Relaxed structures: Fm-3m ScSe(100) on Cmce BaSiN2(010)

6 cells of ScSe(100) on 2 of BaSiN2(010), with [011] along [001]; the film is strained by −1.8% and −3.2% in the plane and +0.8% along its normal. The learned potential PET-MAD placed the film on the substrate, for up to three pairs of terminations. DFT then relaxed up to 6 Å on each side of the interface, with the rest of the substrate held and the rest of the film rigid, and the same atoms of each slab alone.

The interface (32 Ba, 64 N, 30 Sc, 30 Se and 32 Si atoms), relaxed in r2SCAN+rVV10:
188
Lattice="0 7.5741 0 -11.1989 0 0 0 0 50.4" pbc="T T F"
Ba -11.195 3.434 7.447
Ba -5.595 3.434 7.447
Ba -8.394 0.371 7.453
Ba -2.795 0.371 7.453
N -5.6 0.67 8.162
N 0 0.67 8.162
N -8.398 3.132 8.163
N -2.798 3.132 8.163
N -9.798 5.685 8.249
N -6.998 5.688 8.246
N -4.199 5.685 8.249
N -1.398 5.688 8.246
Si -8.396 4.818 8.728
Si -2.797 4.818 8.728
Si -11.197 6.558 8.727
Si -5.598 6.558 8.727
Si -11.196 1.087 9.888
Si -5.597 1.087 9.888
Si -8.396 2.716 9.89
Si -2.796 2.716 9.89
N -9.796 1.901 10.451
N -6.998 1.9 10.452
N -4.196 1.901 10.451
N -1.398 1.9 10.452
N -8.396 4.391 10.46
N -2.797 4.391 10.46
N -11.197 6.987 10.458
N -5.598 6.987 10.458
Ba -11.198 4.317 11.183
Ba -5.598 4.317 11.183
Ba -8.395 7.06 11.181
Ba -2.796 7.06 11.181
Ba -5.599 0.492 13.13
Ba 0 0.492 13.13
Ba -8.399 3.295 13.13
Ba -2.8 3.295 13.13
N -8.399 0.611 13.845
N -2.8 0.611 13.845
N -5.599 3.176 13.845
N 0 3.176 13.845
N -9.799 5.681 13.895
N -6.999 5.681 13.895
N -4.2 5.681 13.895
N -1.4 5.681 13.895
Si -5.599 4.85 14.44
Si 0 4.85 14.44
Si -8.399 6.511 14.44
Si -2.8 6.511 14.44
Si -8.399 1.063 15.561
Si -2.8 1.063 15.561
Si -5.599 2.724 15.561
Si 0 2.724 15.561
N -9.799 1.893 16.106
N -6.999 1.893 16.106
N -4.2 1.893 16.106
N -1.4 1.893 16.106
N -5.599 4.398 16.155
N 0 4.398 16.155
N -8.399 6.963 16.155
N -2.8 6.963 16.155
Ba -8.399 4.279 16.871
Ba -2.8 4.279 16.871
Ba -5.599 7.082 16.871
Ba 0 7.082 16.871
Ba -8.399 0.492 18.815
Ba -2.8 0.492 18.815
Ba -5.599 3.295 18.815
Ba 0 3.295 18.815
N -5.599 0.611 19.531
N 0 0.611 19.531
N -8.399 3.176 19.531
N -2.8 3.176 19.531
N -9.799 5.681 19.58
N -6.999 5.681 19.58
N -4.2 5.681 19.58
N -1.4 5.681 19.58
Si -8.399 4.85 20.125
Si -2.8 4.85 20.125
Si -5.599 6.511 20.125
Si 0 6.511 20.125
Si -5.599 1.063 21.246
Si 0 1.063 21.246
Si -8.399 2.724 21.246
Si -2.8 2.724 21.246
N -9.799 1.893 21.791
N -6.999 1.893 21.791
N -4.2 1.893 21.791
N -1.4 1.893 21.791
N -8.399 4.398 21.84
N -2.8 4.398 21.84
N -5.599 6.963 21.84
N 0 6.963 21.84
Ba -5.599 4.279 22.556
Ba 0 4.279 22.556
Ba -8.399 7.082 22.556
Ba -2.8 7.082 22.556
Ba -5.598 0.515 24.506
Ba -0.001 0.518 24.511
Ba -8.4 3.258 24.503
Ba -2.799 3.256 24.51
N -8.396 0.584 25.206
N -2.801 0.574 25.205
N -11.195 3.196 25.206
N -5.602 3.188 25.207
N -9.799 5.676 25.207
N -6.999 5.672 25.211
N -4.2 5.67 25.207
N -1.399 5.672 25.202
Si -5.598 4.862 25.786
Si 0 4.87 25.786
Si -8.399 6.483 25.785
Si -2.799 6.474 25.786
Si -8.399 1.01 26.95
Si -2.797 1.005 26.945
Si 0 2.765 26.946
Si -5.597 2.761 26.95
N -9.8 1.887 27.388
N -6.998 1.885 27.395
N -4.195 1.884 27.386
N -1.399 1.885 27.381
N -5.595 4.438 27.499
N -0.002 4.443 27.5
N -8.402 6.907 27.497
N -2.796 6.902 27.499
Ba -8.4 4.163 28.214
Ba -5.595 7.182 28.216
Ba -2.798 4.141 28.259
Ba -11.198 7.199 28.253
Se -5.071 3.759 31.432
Se -8.804 7.513 31.427
Se -8.809 3.747 31.523
Se -1.331 3.749 31.467
Se -5.064 7.526 31.521
Se -1.347 7.524 31.475
Sc -10.668 1.839 32.123
Sc -6.938 1.848 32.117
Sc -3.207 1.861 32.123
Sc -10.673 5.638 32.162
Sc -6.937 5.636 32.165
Sc -3.203 5.633 32.165
Sc -5.066 3.741 34.218
Sc -1.346 3.743 34.236
Sc -8.807 7.53 34.214
Sc -1.329 7.528 34.241
Sc -8.8 3.741 34.268
Sc -5.075 7.53 34.268
Se -10.671 1.85 34.777
Se -6.937 1.849 34.776
Se -3.203 1.847 34.777
Se -10.669 5.634 34.795
Se -6.937 5.635 34.796
Se -3.204 5.637 34.797
Sc -10.671 1.85 37.469
Sc -6.938 1.85 37.469
Sc -3.205 1.85 37.469
Se -8.805 3.744 37.469
Se -5.072 3.744 37.469
Se -1.339 3.744 37.469
Sc -10.671 5.638 37.469
Sc -6.938 5.638 37.469
Sc -3.205 5.638 37.469
Se -8.805 7.531 37.469
Se -5.072 7.531 37.469
Se -1.339 7.531 37.469
Se -10.674 1.838 40.123
Se -6.941 1.838 40.123
Se -3.208 1.838 40.123
Se -10.674 5.625 40.123
Se -6.941 5.625 40.123
Se -3.208 5.625 40.123
Sc -8.806 3.731 40.323
Sc -5.073 3.731 40.323
Sc -1.34 3.731 40.323
Sc -8.806 7.518 40.323
Sc -5.073 7.518 40.323
Sc -1.34 7.518 40.323
Sc -10.674 1.838 42.702
Sc -6.941 1.838 42.702
Sc -3.208 1.838 42.702
Sc -10.674 5.625 42.702
Sc -6.941 5.625 42.702
Sc -3.208 5.625 42.702
Se -8.808 3.731 43.127
Se -5.075 3.731 43.127
Se -1.342 3.731 43.127
Se -8.808 7.518 43.127
Se -5.075 7.518 43.127
Se -1.342 7.518 43.127

The strained slab of Fm-3m ScSe(100) alone (30 Sc and 30 Se atoms), relaxed in r2SCAN+rVV10:
60
Lattice="0 7.5741 0 -11.1989 0 0 0 0 25.6" pbc="T T F"
Se -8.802 3.747 6.86
Se -5.069 3.747 6.86
Se -1.336 3.747 6.86
Se -8.802 7.534 6.86
Se -5.069 7.534 6.86
Se -1.336 7.534 6.86
Sc -10.668 1.854 7.493
Sc -6.935 1.853 7.493
Sc -3.202 1.853 7.493
Sc -10.668 5.641 7.493
Sc -6.935 5.641 7.493
Sc -3.202 5.641 7.493
Sc -8.802 3.748 9.627
Sc -5.069 3.748 9.627
Sc -1.336 3.748 9.627
Sc -8.802 7.535 9.627
Sc -5.069 7.535 9.627
Sc -1.336 7.535 9.627
Se -10.668 1.854 10.134
Se -6.935 1.854 10.134
Se -3.202 1.854 10.134
Se -10.668 5.641 10.134
Se -6.935 5.641 10.134
Se -3.202 5.641 10.134
Sc -10.668 1.861 12.811
Sc -6.935 1.861 12.811
Sc -3.202 1.861 12.811
Se -8.802 3.755 12.811
Se -5.069 3.755 12.811
Se -1.336 3.755 12.811
Sc -10.668 5.648 12.811
Sc -6.935 5.648 12.811
Sc -3.202 5.648 12.811
Se -8.802 7.542 12.811
Se -5.069 7.542 12.811
Se -1.336 7.542 12.811
Se -10.671 1.849 15.466
Se -6.938 1.849 15.466
Se -3.205 1.849 15.466
Se -10.671 5.636 15.466
Se -6.938 5.636 15.466
Se -3.205 5.636 15.466
Sc -8.803 3.741 15.665
Sc -5.07 3.741 15.665
Sc -1.337 3.741 15.665
Sc -8.803 7.528 15.665
Sc -5.07 7.528 15.665
Sc -1.337 7.528 15.665
Sc -10.671 1.849 18.044
Sc -6.938 1.849 18.044
Sc -3.205 1.849 18.044
Sc -10.671 5.636 18.044
Sc -6.938 5.636 18.044
Sc -3.205 5.636 18.044
Se -8.805 3.742 18.469
Se -5.072 3.742 18.469
Se -1.339 3.742 18.469
Se -8.805 7.529 18.469
Se -5.072 7.529 18.469
Se -1.339 7.529 18.469
